Relaxed surfaces of GdHg10CuSe4S8 (P1)

Miller indices refer to the conventional cell with roughly a = 7.3 Å, b = 12.6 Å, c = 7.3 Å, alpha = 90.0°, beta = 109.6°, gamma = 90.0°. A slab's termination, or an adsorbate's site, needn't be the most stable one. Unless it was free, the lattice is the bulk crystal's, which may come from another functional.

A (010) slab (1 Cu, 1 Gd, 10 Hg, 8 S and 4 Se atoms, net moment 7 μB), relaxed in r2SCAN+rVV10 with the first 8 atoms held:
24
Lattice="7.2499 0 0 -2.4714 6.8621 0 0 0 25.973" pbc="T T F"
Hg 3.459 0.11 11.744
S 3.775 2.62 11.821
S -1.259 5.736 11.835
Cu 5.875 3.452 12.023
Hg 2.223 3.284 13.669
S -0.23 2.673 13.849
Gd 0.086 0.031 13.912
Se 2.263 5.965 13.961
Se -1.32 5.897 7.423
S 3.635 2.536 7.556
Hg 3.341 0.165 8.207
Hg 5.787 3.496 8.422
Hg 2.419 3.319 9.591
Hg 4.781 6.768 9.59
S 2.375 5.893 9.86
Se 0.003 2.469 10.246
Se 3.619 2.467 15.909
Hg -1.072 3.317 16.179
S -1.36 5.953 16.196
Hg 1.125 6.702 16.325
Hg 2.15 3.592 17.634
Hg 6.749 0.284 17.84
S -0.072 2.643 18.38
S 2.226 5.935 18.462

A (010) slab (1 Cu, 1 Gd, 10 Hg, 8 S and 4 Se atoms, net moment 7 μB), relaxed in r2SCAN+rVV10 with the first 8 atoms held:
24
Lattice="7.2499 0 0 -2.4714 6.8621 0 0 0 26.3618" pbc="T T F"
Se 3.471 2.575 11.953
Hg 6.011 3.341 12.083
S -1.293 5.949 12.082
Hg 1.161 6.826 12.21
S -0.083 2.53 14.175
Hg 2.358 3.355 14.218
S 2.32 5.928 14.229
Hg 4.701 6.841 14.169
S 3.815 2.697 7.648
S -1.392 5.696 7.774
Hg 2.845 0.501 7.944
Cu 5.681 3.559 8.513
Hg 2.359 3.456 9.506
S -0.062 2.619 9.877
Se 2.115 6.048 9.855
Gd 4.749 6.818 9.865
S 3.618 2.453 16.253
Se -1.241 5.893 16.251
Hg 6.086 3.215 16.417
Hg 1.278 6.749 16.472
Hg 2.137 3.566 17.888
Hg 6.915 0.134 17.984
S 2.287 5.938 18.623
Se -0.122 2.593 18.738

A (101) slab (3 Cu, 3 Gd, 30 Hg, 24 S and 12 Se atoms, net moment 21 μB), relaxed in r2SCAN+rVV10 with the first 24 atoms held:
72
Lattice="11.8992 0 0 -0.0279 12.6416 0 0 0 26.0713" pbc="T T F"
S 10.231 9.418 11.871
Hg 5.973 11.253 11.878
Se 4.573 0.949 12.022
S 10.41 1.077 12.031
Hg 0.051 3.164 12.039
Hg 5.931 3.213 12.021
S 4.468 5.276 12.042
Se 10.393 5.273 12.007
Hg 0.013 7.438 12.041
Hg 5.924 7.383 12.013
S 4.322 9.404 12.228
Gd 11.818 11.495 12.169
Hg 2.939 1.076 14.113
S 1.527 3.167 14.12
S 7.446 3.221 14.101
Hg 2.855 5.375 14.05
S 7.43 7.392 14.105
Se 1.6 7.664 14.119
Cu 3.086 9.603 14.119
S 1.702 11.429 14.146
Se 7.486 11.54 14.092
Hg 8.911 1.202 14.163
Hg 8.911 5.344 14.2
Hg 9.109 9.324 14.175
Se 10.29 1.397 7.55
Se 4.251 5.102 7.568
S 10.373 5.377 7.646
S 9.9 9.439 7.837
S 4.921 0.629 7.863
S 4.671 9.456 7.987
Gd 6.549 11.206 7.991
Hg 10.841 11.656 7.986
Hg 5.531 2.996 8.301
Hg 5.623 7.037 8.444
Hg 11.43 7.599 8.452
Hg 11.832 3.746 8.567
Hg 8.897 5.425 9.749
Se 1.269 11.399 9.698
Hg 3.205 0.537 9.809
Hg 9.072 1.368 9.844
S 7.443 3.306 9.947
S 1.519 7.314 9.881
Cu 9.021 9.761 9.92
S 1.666 2.911 9.979
Hg 2.99 5.141 9.98
Se 7.575 7.692 9.971
Hg 3.096 9.403 10.013
S 7.779 11.644 10.198
S 4.403 9.358 15.956
Se 4.656 5.387 16.07
Se 10.575 0.969 16.185
S 4.521 1.148 16.201
S 10.474 5.26 16.194
Hg 0.04 7.365 16.327
S 10.402 9.43 16.301
Hg 0.157 11.363 16.29
Gd 5.869 11.508 16.343
Hg 0.069 3.209 16.356
Hg 6.114 3.225 16.375
Hg 6.251 7.592 16.435
Cu 8.629 9.548 17.634
Hg 2.696 5.285 17.717
Hg 2.644 9.289 17.716
Hg 8.468 0.962 17.846
Hg 2.542 1.103 17.841
Hg 8.556 5.352 17.918
S 7.564 11.359 18.328
S 1.497 3.232 18.446
S 7.509 3.148 18.455
S 1.436 7.294 18.467
Se 7.637 7.638 18.588
Se 1.527 11.494 18.552
